Relaxed structures: HgGa2Se2Te2

In HgGa2Se2Te2, one Te atom in 10 was replaced by S, Sb or Bi. All runs used one cell of 35 atoms, in which the atoms and the lattice relaxed.

HgGa2Se2Te2 (C2), relaxed in r2SCAN:
{"group": "C2", "cell": {"a": 8.388, "b": 11.267, "c": 5.996, "beta": 133.24}, "sites": [["Ga", "2a", 0, 0.489, 0], ["Ga", "2b", 0, 0.256, 0.5], ["Hg", "2a", 0, 0.9992, 0], ["Se", "4c", 0.2267, 0.3598, 0.9889], ["Te", "4c", 0.2156, 0.6365, 0.467]]}

S substituting for Te in HgGa2Se2Te2 (C2), 1 in 10, relaxed in r2SCAN:
35
Lattice="8.4019 5.5671 4.3427 8.4472 -5.6437 4.3547 4.0777 -5.6123 -8.6419" pbc="T T T"
Te 4.271 -4.089 -6.382
Hg 8.317 -5.549 -4.374
Se 10.172 -1.696 -4.396
Se 10.552 -7.175 -4.297
Ga 12.515 -5.76 -4.285
Hg 12.41 -0.127 -4.322
Ga 10.469 -8.375 -2.178
Te 12.376 -4.103 -2.246
Ga 14.627 -2.768 -2.113
Ga 6.217 -2.722 -2.122
Te 8.465 -4.087 -2.005
Te 16.869 -4.126 -1.975
Se 10.316 -7.226 -0.035
Ga 8.348 -5.806 0.004
Ga 16.719 -5.826 0.017
Se 6.142 -1.551 0.015
Se 14.524 -1.561 -0.001
Ga 12.545 -0.141 0.025
Hg 8.426 -0.044 0.031
Se 14.77 -7.266 0.063
Hg 12.565 -5.661 0.086
Se 10.627 -1.634 0.076
Se 2.3 -1.488 0.105
Ga 4.24 -0.026 0.144
Te 8.236 -4.134 2.029
S 4.322 1.365 1.998
Te 16.632 -4.167 2.052
Te 12.375 1.504 2.065
Ga 6.197 2.712 2.123
Ga 10.485 -2.791 2.219
Te 8.535 1.535 2.339
Te 12.755 -4.086 2.397
Se 14.791 -1.694 4.379
Se 10.359 -1.634 4.353
Hg 12.595 -0.078 4.361

S substituting for Te in HgGa2Se2Te2 (C2), 1 in 10, relaxed in PBEsol:
35
Lattice="8.2676 5.5346 4.2739 8.3122 -5.6099 4.2845 4.0166 -5.5801 -8.5124" pbc="T T T"
Te 4.268 -4.038 -6.304
Se 10.382 -7.163 -4.29
Hg 8.203 -5.547 -4.32
Se 10.025 -1.703 -4.279
Hg 12.224 -0.147 -4.262
Ga 12.32 -5.708 -4.223
Te 12.119 -4.052 -2.198
Ga 10.312 -8.333 -2.15
Ga 14.391 -2.759 -2.083
Ga 6.121 -2.713 -2.095
Te 16.658 -4.072 -1.968
Te 8.389 -4.037 -1.999
Se 10.162 -7.21 0.012
Se 14.523 -7.24 0.007
Ga 8.216 -5.754 -0.003
Ga 16.454 -5.773 0.013
Se 10.447 -1.646 0.019
Se 14.305 -1.574 0.044
Se 2.253 -1.508 0.049
Hg 8.286 -0.066 0.029
Ga 12.347 -0.125 0.018
Hg 12.359 -5.651 0.082
Se 6.052 -1.571 0.064
Ga 4.173 -0.014 0.137
Te 8.047 -4.08 2.009
Te 16.314 -4.11 2.033
S 4.201 1.381 1.986
Te 12.122 1.522 2.043
Ga 6.099 2.698 2.093
Ga 10.317 -2.776 2.18
Te 12.608 -4.032 2.338
Te 8.454 1.557 2.285
Se 14.545 -1.704 4.256
Se 10.202 -1.644 4.333
Hg 12.392 -0.095 4.289

Sb substituting for Te in HgGa2Se2Te2 (C2), 1 in 10, spin-polarized, relaxed in r2SCAN:
35
Lattice="8.4291 5.706 4.4167 8.37 -5.6242 4.4253 3.9919 -5.6373 -8.7454" pbc="T T T"
Te 4.264 -4.12 -6.396
Hg 8.172 -5.594 -4.353
Se 10.212 -1.484 -4.364
Ga 12.393 -5.739 -4.312
Se 10.454 -7.197 -4.239
Te 12.277 -4.064 -2.287
Ga 6.19 -2.738 -2.174
Ga 10.379 -8.367 -2.118
Ga 14.509 -2.687 -2.122
Te 8.429 -4.088 -1.99
Te 16.755 -4.03 -1.965
Se 6.053 -1.554 -0.053
Se 10.248 -7.209 0.025
Hg 12.469 -5.622 0.028
Se 2.183 -1.632 0.038
Se 14.404 -1.569 0.041
Ga 4.077 -0.105 -0.009
Hg 8.281 0.015 0.015
Se 14.726 -7.186 0.108
Ga 8.32 -5.72 0.06
Ga 16.632 -5.67 0.099
Se 10.542 -1.521 0.089
Ga 12.5 -0.078 0.065
Te 8.197 -4.047 2.095
Te 16.55 -4.009 2.141
Sb 4.104 1.493 2.093
Te 12.364 1.613 2.083
Ga 10.45 -2.702 2.219
Ga 6.231 3.033 2.228
Te 12.666 -4.092 2.368
Te 8.428 1.544 2.365
Hg 8.39 -5.603 4.41
Se 10.37 -1.542 4.368
Hg 12.577 0.096 4.425
Se 14.813 -1.476 4.504

Sb substituting for Te in HgGa2Se2Te2 (C2), 1 in 10, spin-polarized, relaxed in PBEsol:
35
Lattice="8.2651 5.671 4.3459 8.2064 -5.5935 4.3606 3.8993 -5.5995 -8.581" pbc="T T T"
Sb 7.676 -3.972 -6.506
Te 4.244 -4.067 -6.306
Hg 8.041 -5.558 -4.348
Se 10.233 -7.166 -4.223
Se 10.011 -1.51 -4.207
Te 11.965 -4.009 -2.203
Ga 10.164 -8.302 -2.082
Ga 6.057 -2.722 -2.099
Ga 14.22 -2.673 -2.052
Te 8.308 -4.047 -1.968
Te 16.48 -3.99 -1.928
Hg 12.22 -5.615 0.049
Se 2.15 -1.661 -0.009
Se 5.938 -1.556 0.039
Se 10.341 -1.538 0.035
Hg 0.03 -0.033 -0.03
Hg 8.127 -0.018 0.037
Se 10.055 -7.194 0.088
Se 14.421 -7.174 0.089
Ga 8.145 -5.673 0.068
Ga 16.303 -5.622 0.123
Se 14.154 -1.579 0.125
Ga 3.988 -0.058 0.057
Ga 12.275 -0.058 0.089
Te 7.986 -4 2.091
Te 12.043 1.631 2.09
Te 16.161 -3.961 2.151
Ga 10.264 -2.695 2.185
Ga 6.047 2.966 2.205
Te 12.493 -4.056 2.338
Te 8.32 1.585 2.308
Se 10.174 -1.566 4.358
Se 14.516 -1.517 4.398
Ga 8.244 -0.065 4.35
Hg 12.34 0.041 4.356

Bi substituting for Te in HgGa2Se2Te2 (C2), 1 in 10, relaxed in r2SCAN:
35
Lattice="8.4324 5.7322 4.431 8.3559 -5.6247 4.4402 3.9678 -5.6438 -8.749" pbc="T T T"
Bi 7.819 -3.968 -6.664
Te 4.232 -4.142 -6.396
Hg 8.223 -5.579 -4.43
Ga 12.368 -5.732 -4.303
Se 10.208 -1.46 -4.334
Se 10.445 -7.212 -4.232
Te 12.247 -4.058 -2.28
Ga 6.185 -2.747 -2.157
Ga 10.339 -8.352 -2.102
Ga 14.48 -2.679 -2.102
Te 8.417 -4.097 -1.986
Te 16.726 -4.025 -1.945
Se 10.234 -7.208 0.042
Hg 12.44 -5.608 0.03
Se 2.175 -1.671 0.031
Se 6.035 -1.558 -0.037
Ga 4.053 -0.11 0.02
Hg 8.26 0.005 0.022
Se 14.707 -7.167 0.149
Ga 8.31 -5.704 0.072
Ga 16.618 -5.648 0.13
Se 14.402 -1.56 0.053
Se 10.534 -1.512 0.102
Ga 12.5 -0.079 0.091
Te 8.198 -4.041 2.117
Te 12.356 1.628 2.1
Te 16.524 -3.99 2.176
Ga 10.457 -2.698 2.229
Ga 6.2 3.052 2.259
Te 12.657 -4.111 2.385
Te 8.393 1.538 2.373
Hg 8.403 -5.621 4.409
Se 10.381 -1.521 4.375
Hg 12.608 0.114 4.436
Se 14.827 -1.455 4.544

Bi substituting for Te in HgGa2Se2Te2 (C2), 1 in 10, relaxed in PBEsol:
35
Lattice="8.3269 5.6837 4.3648 8.2492 -5.5834 4.3864 3.8865 -5.5885 -8.5676" pbc="T T T"
Bi 7.58 -3.801 -6.542
Te 4.173 -4.064 -6.269
Hg 8.106 -5.524 -4.425
Se 10.264 -7.156 -4.185
Se 10.07 -1.469 -4.134
Te 12.008 -3.992 -2.162
Ga 6.099 -2.744 -2.093
Ga 10.156 -8.281 -2.038
Te 8.348 -4.052 -1.964
Ga 14.271 -2.669 -2.005
Te 16.546 -3.966 -1.881
Se 2.139 -1.688 -0.003
Se 5.97 -1.561 0.041
Hg 0.045 -0.021 -0.027
Se 10.092 -7.172 0.13
Se 14.503 -7.143 0.137
Ga 8.184 -5.646 0.093
Hg 12.273 -5.611 0.077
Se 10.383 -1.526 0.064
Se 14.227 -1.545 0.149
Ga 3.993 -0.111 0.063
Ga 12.325 -0.059 0.132
Hg 8.157 -0.005 0.058
Ga 16.394 -5.587 0.183
Te 8.032 -3.98 2.124
Te 12.133 1.645 2.127
Te 16.211 -3.923 2.207
Ga 10.317 -2.688 2.207
Te 8.391 1.59 2.335
Ga 6.132 2.978 2.274
Te 12.547 -4.06 2.385
Se 10.234 -1.524 4.361
Ga 8.283 -0.057 4.372
Hg 12.443 0.047 4.386
Se 14.629 -1.49 4.474
